Relaxed surfaces of MgSbSrLaO6 (P21)

Miller indices refer to the conventional cell with roughly a = 5.6 Å, b = 5.6 Å, c = 8.0 Å, beta = 90.0°. A slab's termination, or an adsorbate's site, needn't be the most stable one. Unless it was free, the lattice is the bulk crystal's, which may come from another functional.

A (001) slab (4 La, 4 Mg, 24 O, 4 Sb and 4 Sr atoms), relaxed in r2SCAN with the first 18 atoms held:
40
Lattice="5.6358 0 0 0 5.6371 0 0 0 29.8544" pbc="T T F"
Mg 4.223 0 12.039
Sb 1.408 2.823 12.017
O 2.956 1.619 12.187
O 2.59 4.391 12.197
O 1.044 2.754 13.936
Sr 1.458 0.131 14.002
Sr 4.173 2.949 13.992
O 4.587 5.573 14.058
O 3.041 1.572 15.797
O 2.675 4.437 15.807
Sb 4.223 0.004 15.977
Mg 1.408 2.818 15.955
O 0.12 1.226 16.353
O 5.448 4.113 16.357
O 3.838 0.075 17.95
La 4.228 2.675 17.985
O 1.791 2.893 18.021
La 1.4 5.494 17.986
O 2.964 4.129 7.948
O 2.821 1.278 7.973
Mg 1.464 2.772 8.038
Sb 4.201 5.583 8.128
O 5.583 1.348 8.332
O 0.022 4.263 8.341
La 4.224 2.746 9.955
O 1.77 2.857 10.038
La 1.423 5.564 9.982
O 3.902 5.615 10.046
O 0.203 1.277 11.628
O 5.509 4.024 11.633
O 0.257 1.249 19.68
O 5.472 3.996 19.661
Sb 1.434 2.836 20.006
Mg 4.195 0.035 20.099
O 3.049 1.726 20.136
O 2.52 4.475 20.14
Sr 1.257 0.127 21.878
Sr 4.26 3.083 21.875
O 1.145 2.774 21.95
O 4.531 5.485 22.084

A (011) slab (6 La, 6 Mg, 36 O, 6 Sb and 6 Sr atoms), relaxed in r2SCAN with the first 22 atoms held:
60
Lattice="5.6358 0 0 0.0023 9.7676 0 0 0 29.4087" pbc="T T F"
Mg 1.411 3.281 12.381
Mg 4.225 8.105 12.424
O 0.185 9.181 13.248
La 4.231 1.54 13.436
O 4.59 6.42 13.536
O 1.793 1.637 13.635
O 2.677 4.336 13.618
O 5.45 3.699 13.671
Sr 1.46 6.578 13.663
O 2.959 8.919 13.831
Sb 4.225 4.892 14.7
Sb 1.41 9.752 14.716
O 5.512 0.997 15.497
La 1.403 3.166 15.739
O 1.046 8.146 15.768
O 3.841 3.322 15.896
O 0.122 5.29 15.914
O 3.043 5.944 15.876
Sr 4.176 8.213 15.96
O 2.59 0.743 16.101
Mg 4.223 1.591 17.027
Mg 1.411 6.534 16.985
Mg 4.208 4.871 8.278
O 5.415 6.213 8.702
O 4.638 3.176 8.883
O 2.503 5.301 8.858
O 1.848 8.092 9.033
O 2.716 0.986 9.087
La 4.157 8.309 9.112
O 5.488 0.458 9.162
Sr 1.431 3.048 9.193
Sb 1.338 6.461 9.962
Sb 4.229 1.647 10.067
O 5.622 7.572 10.972
O 0.973 4.882 11.077
La 1.389 9.663 11.056
O 3.047 2.718 11.247
O 3.857 0.036 11.304
O 0.117 2.08 11.292
O 2.762 7.07 11.283
Sr 4.158 4.964 11.463
O 0.163 2.593 17.855
Sr 1.425 0.017 18.109
O 1.779 4.841 18.133
La 4.218 4.862 18.141
O 4.603 9.631 18.182
O 5.444 6.95 18.277
O 2.657 7.634 18.282
O 2.888 2.289 18.378
Sb 1.401 3.183 19.294
Sb 4.254 8.151 19.442
O 5.55 4.204 20.047
La 1.463 6.216 20.214
O 0.977 1.578 20.4
Sr 4.182 2.01 20.436
O 3.754 6.559 20.423
O 2.646 3.963 20.54
O 0.319 8.372 20.522
O 3.273 9.428 20.624
Mg 1.489 9.696 21.107

A (010) slab (4 La, 4 Mg, 24 O, 4 Sb and 4 Sr atoms), relaxed in r2SCAN with the first 16 atoms held:
40
Lattice="5.6358 0 0 0.0023 7.9768 0 0 0 26.6362" pbc="T T F"
La 4.233 3.989 11.742
O 1.046 0.061 11.821
Sb 1.41 1.98 11.889
Mg 1.413 6.019 11.885
Sr 4.176 0.005 12.016
O 1.795 3.953 11.96
O 5.514 2.356 13.111
O 5.453 5.617 13.179
O 2.592 1.8 13.457
O 2.68 6.167 13.504
La 1.405 3.988 14.56
O 4.592 7.916 14.639
Mg 4.225 1.958 14.703
Sb 4.228 5.997 14.708
O 3.843 4.024 14.778
Sr 1.462 7.972 14.834
O 2.575 6.02 7.988
O 2.309 2.041 8.068
La 1.554 3.857 8.842
O 4.559 7.926 8.909
Sr 1.424 0.035 9.123
Mg 4.046 1.913 9.074
O 4.106 4.034 9.069
Sb 4.118 6.04 9.116
O 0.184 5.768 10.074
O 0.198 2.305 10.311
O 3.096 6.137 10.738
O 3.015 1.855 10.758
O 0.276 2.268 15.839
O 0.201 5.662 15.809
O 3.047 6.175 16.308
O 3.015 1.791 16.502
Sb 1.314 2.012 17.455
La 4.301 4.088 17.502
Mg 1.243 5.963 17.495
O 1.27 0.052 17.564
O 1.812 3.927 17.628
Sr 4.302 7.91 17.774
O 5.153 5.792 18.487
O 5.406 2.157 18.576

A (111) slab (6 La, 6 Mg, 36 O, 6 Sb and 6 Sr atoms), relaxed in r2SCAN with the first 23 atoms held:
60
Lattice="7.9712 0 0 3.9863 8.9178 0 0 0 26.2662" pbc="T T F"
Sr 3.12 6.661 11.316
Sr 7.033 6.637 11.385
O 8.75 2.118 11.575
O 2.948 3.789 11.804
O 5.232 8.287 12.121
Mg 4.985 4.049 12.174
Sb 8.972 4.027 12.169
O 8.754 8.817 12.282
O 7.026 4.07 12.463
O 9.181 5.88 12.753
La 2.893 1.388 12.957
La 6.872 1.384 12.963
O 4.683 5.759 13.266
O 4.772 2.775 13.822
Sb 4.988 7.569 13.937
Mg 8.969 7.55 13.927
O 11.012 8.005 13.915
O 9.245 3.318 13.989
O 6.933 7.286 14.101
O 1.324 0.516 14.621
Sr 7.106 4.879 14.881
Sr 3.048 4.855 14.95
O 4.765 0.336 15.14
Sr 11.155 8.629 8.022
O 4.694 3.898 8.128
O 6.937 5.431 8.367
O 2.958 6.035 8.486
O 5.329 1.174 8.598
O 8.7 1.789 8.707
Sb 4.987 5.72 8.681
Mg 8.852 5.915 8.816
O 5.138 7.619 9.006
La 2.807 2.963 9.391
La 6.868 3.055 9.372
O 8.788 7.498 9.829
O 8.855 4.498 10.186
Mg 1.036 0.425 10.344
Sb 4.986 0.426 10.365
O 3.039 0.864 10.406
O 6.97 0.152 10.535
O 5.098 5.238 10.531
O 5.305 2.296 11.075
O 6.927 1.996 15.433
O 9.214 6.387 15.588
Sb 4.951 2.254 15.749
Mg 8.947 2.222 15.75
O 2.984 2.395 15.851
O 4.726 7.082 15.91
O 5.156 4.131 16.208
La 6.947 8.548 16.583
La 10.955 8.741 16.665
O 8.788 3.984 17.048
Mg 5.031 5.689 17.285
O 1.126 0.86 17.396
Sb 9.028 5.872 17.424
O 7.012 6.177 17.444
O 4.87 1.52 17.546
O 3.016 5.396 17.798
O 9.244 7.667 18.049
Sr 2.74 2.856 18.178

A (10-1) slab (6 La, 6 Mg, 36 O, 6 Sb and 6 Sr atoms), relaxed in r2SCAN:
60
Lattice="5.6371 0 0 0 9.7656 0 0 0 29.4048" pbc="T T F"
Mg 2.975 2.303 8.338
O 2.583 0.502 8.551
O 4.735 2.702 8.808
O 0.133 5.482 8.77
Sr 0.005 0.311 8.91
La 2.537 5.886 9.145
O 4.067 7.883 9.128
O 1.832 3.427 9.261
O 1.291 7.956 9.369
Sb 0.034 3.994 9.986
Sb 2.787 9.006 10.08
O 4.04 4.931 10.822
O 4.299 0.162 10.94
La 5.425 7.208 11.145
O 1.58 0.27 11.225
O 1.196 5.225 11.209
Sr 2.915 2.455 11.409
O 0.015 2.723 11.473
O 2.891 7.554 11.524
Mg 5.617 0.847 12.349
Mg 2.794 5.661 12.451
O 0.058 8.7 13.209
O 2.747 3.843 13.391
O 4.454 6.263 13.475
La 2.656 8.936 13.536
Sr 0.129 4.103 13.57
O 4.015 1.27 13.657
O 1.28 1.455 13.926
O 1.606 6.518 13.858
Sb 5.63 7.315 14.644
Sb 2.812 2.438 14.761
O 4.424 3.235 15.547
O 4.099 8.298 15.479
O 1.196 8.483 15.748
Sr 2.947 5.65 15.835
La 5.474 0.818 15.869
O 1.635 3.49 15.93
O 5.565 5.91 16.014
O 2.876 1.053 16.196
Mg 5.613 4.093 16.954
Mg 2.799 8.906 17.056
O 0.072 2.199 17.881
O 2.833 7.031 17.931
Sr 0.097 7.298 17.996
O 4.014 4.528 18.195
O 4.399 9.484 18.179
La 2.607 2.545 18.26
O 1.481 9.592 18.465
O 1.221 4.823 18.583
Sb 5.605 0.748 19.325
Sb 2.853 5.76 19.419
O 4.109 1.797 20.036
O 4.65 6.326 20.144
O 1.248 1.871 20.277
La 5.355 3.868 20.26
Sr 2.823 9.442 20.495
O 2.952 4.271 20.635
O 1.917 7.052 20.597
O 5.402 9.251 20.854
Mg 0.156 7.45 21.067

A (11-2) slab (8 La, 8 Mg, 48 O, 8 Sb and 8 Sr atoms), relaxed in r2SCAN with the first 32 atoms held:
80
Lattice="7.9712 0 0 0.0035 11.2758 0 0 0 26.6814" pbc="T T F"
O 7.024 0.807 11.534
La 2.885 3.448 11.874
La 6.878 3.443 11.868
Sb 1.001 6.349 11.935
Mg 4.986 6.361 11.916
Sb 1 0.69 11.954
Mg 4.981 0.673 11.97
O 2.948 5.928 12.045
O 7.026 6.641 11.987
Sr 3.048 9.249 12.03
Sr 7.106 9.192 11.986
O 2.945 0.755 12.275
O 0.781 2.332 13.067
O 5.309 4.745 13.222
O 1.274 7.851 13.183
O 5.197 10.307 13.182
O 5.23 2.011 13.518
O 0.698 10.756 13.459
O 0.779 5.181 13.557
O 4.772 7.521 13.646
O 3.04 3.624 14.354
La 2.893 6.26 14.688
La 6.872 6.265 14.693
Mg 1.001 9.178 14.735
Sr 3.118 0.733 14.805
Sr 7.032 0.79 14.85
Mg 0.996 3.49 14.789
Sb 4.987 3.507 14.774
Sb 4.987 9.166 14.755
O 3.041 9.458 14.807
O 6.935 8.745 14.865
O 6.931 3.572 15.094
O 4.932 1.736 8.038
O 5.038 7.496 8.013
O 0.928 5.413 8.089
O 0.945 11.122 8.129
O 3.053 9.332 8.827
Sr 2.926 6.289 8.866
La 2.872 0.589 8.981
Sr 7.097 6.444 9.038
La 7.038 0.594 9.078
O 3.061 3.596 9.053
Mg 0.965 3.795 9.089
O 6.96 3.134 9.228
Sb 4.983 3.304 9.152
Sb 4.95 8.965 9.197
O 6.93 9.247 9.207
Mg 1.046 9.304 9.186
O 4.894 10.791 10.029
O 5.188 5.021 10.078
O 1.289 1.901 10.334
O 1.182 7.522 10.335
O 4.798 2.357 10.832
O 4.816 8.029 10.846
O 1.195 10.426 10.789
O 0.829 4.647 10.918
O 4.791 5.206 15.771
O 1.185 7.477 15.83
O 1.155 1.817 15.857
O 5.227 10.721 15.891
O 4.708 2.292 16.311
O 4.81 7.99 16.412
O 1.132 4.786 16.633
O 0.875 10.346 16.657
O 7.012 6.492 17.339
Mg 4.977 0.505 17.539
Sb 1.018 0.874 17.52
Sb 1.013 6.539 17.503
La 6.817 9.179 17.549
O 7.012 0.768 17.605
Mg 4.96 6.076 17.58
La 3.039 9.185 17.618
O 2.931 0.422 17.663
Sr 6.957 3.485 17.732
O 2.939 6.476 17.792
Sr 3.102 3.58 17.886
O 4.979 9.965 18.53
O 5.089 4.464 18.601
O 0.886 8.125 18.593
O 1.084 2.323 18.729

A (112) slab (8 La, 8 Mg, 48 O, 8 Sb and 8 Sr atoms), relaxed in r2SCAN with the first 32 atoms held:
80
Lattice="7.9712 0 0 -0.0002 11.2781 0 0 0 26.7143" pbc="T T F"
O 2.95 7.659 11.534
Sb 1.004 2.111 11.934
Mg 4.984 2.096 11.918
La 2.895 5.017 11.869
La 6.873 5.011 11.873
O 2.948 1.791 12
Sb 1.002 7.77 11.955
Mg 4.987 7.789 11.967
Sr 3.121 10.539 11.979
Sr 7.035 10.494 12.037
O 7.028 2.532 12.051
O 7.028 7.718 12.248
O 4.774 6.06 13.128
O 1.211 9.343 13.096
O 1.326 3.664 13.172
O 5.233 0.549 13.256
O 1.275 6.523 13.458
O 4.684 9.067 13.544
O 0.784 1 13.577
O 4.767 3.329 13.607
O 6.936 4.842 14.353
La 2.889 2.194 14.692
La 6.881 2.2 14.688
Mg 0.999 10.557 14.737
Mg 1.002 4.972 14.786
Sb 4.989 4.952 14.774
Sr 7.108 7.721 14.798
O 6.935 10.252 14.819
Sb 4.99 10.572 14.753
Sr 3.05 7.676 14.856
O 3.043 10.992 14.87
O 3.043 4.9 15.067
O 4.852 3.315 7.962
O 1.053 1.189 8.074
O 0.965 6.915 8.143
O 4.877 8.758 8.069
O 6.939 10.352 8.811
Sr 7.113 2.094 8.905
Sr 2.945 2.004 9.03
La 7.066 7.799 8.984
Sb 4.983 4.757 9.149
O 6.956 4.788 9.104
Mg 0.988 5.123 9.132
La 2.877 7.783 9.07
Mg 0.956 10.86 9.132
O 3.055 5.233 9.184
O 3.043 10.44 9.236
Sb 5.022 10.364 9.18
O 5.117 0.863 9.991
O 5.209 6.514 10.075
O 0.836 8.891 10.277
O 1.21 3.404 10.407
O 0.729 0.544 10.847
O 0.792 6.134 10.844
O 5.169 9.383 10.81
O 4.852 3.849 10.856
O 0.839 3.221 15.832
O 5.17 6.578 15.799
O 5.272 0.901 15.874
O 1.182 8.951 15.876
O 5.26 3.679 16.295
O 4.798 9.439 16.41
O 0.786 6.231 16.628
O 0.87 0.514 16.655
O 2.945 2.029 17.334
Mg 5.005 1.952 17.527
Sb 0.971 2.295 17.529
Sb 0.98 7.987 17.516
Mg 5.02 7.476 17.587
O 6.987 8.106 17.611
La 3.015 10.619 17.557
La 6.812 10.622 17.61
Sr 3.071 5.044 17.738
O 2.909 7.708 17.665
O 7.028 2.055 17.833
Sr 6.91 4.89 17.871
O 4.899 0.159 18.506
O 5.022 5.859 18.627
O 1.046 9.589 18.613
O 1.139 3.747 18.712

A (110) slab (6 La, 6 Mg, 36 O, 6 Sb and 6 Sr atoms), relaxed in r2SCAN with the first 20 atoms held:
60
Lattice="7.9712 0 0 0.0016 7.9768 0 0 0 26.0345" pbc="T T F"
O 5.196 7.915 11.806
O 7.026 2.359 11.895
O 1.324 3.951 11.888
O 6.935 5.62 11.891
Sb 1.002 1.978 12.11
Mg 4.982 1.956 12.109
Mg 1.001 6.018 12.106
Sb 4.987 5.996 12.111
O 0.696 0.059 12.319
O 2.947 1.798 12.382
O 4.765 4.023 12.433
O 3.041 6.166 12.355
La 2.887 3.986 14.002
La 6.88 3.987 13.995
O 5.232 1.808 14.149
O 0.783 2.354 14.057
O 0.788 5.615 14.15
O 5.26 6.175 14.056
Sr 7.033 0.003 14.229
Sr 3.122 7.97 14.157
O 1.032 7.913 7.961
Mg 1.006 1.919 8.107
O 3.042 2.095 8.1
O 5.083 3.93 8.073
O 2.939 5.829 8.087
Mg 4.973 5.998 8.112
Sb 4.976 1.985 8.221
Sb 1.01 6.029 8.204
O 4.961 0.054 8.327
O 0.927 4.037 8.343
O 7.025 5.974 8.334
O 6.93 1.983 8.351
La 2.953 3.973 9.821
La 6.921 3.994 9.88
Sr 7.06 0.004 9.995
Sr 3.024 7.969 9.965
O 4.813 2.279 10.149
O 1.168 6.148 10.132
O 1.183 1.831 10.165
O 4.799 5.649 10.177
O 5.259 3.94 15.907
O 3.045 2.293 15.954
O 2.939 5.641 15.991
O 1.168 7.915 15.982
Mg 0.993 2.025 16.083
Sb 5.002 1.953 16.086
Sb 0.983 5.952 16.114
Mg 4.963 6.01 16.078
O 4.752 0.035 16.371
O 6.948 1.859 16.399
O 0.757 4.018 16.44
O 7 6.139 16.422
La 2.887 3.897 17.895
La 6.662 4.093 17.885
Sr 2.907 0.056 17.962
Sr 7.346 0.118 17.982
O 4.816 2.304 18.081
O 1.199 6.127 18.132
O 4.841 5.372 18.246
O 1.323 1.899 18.254
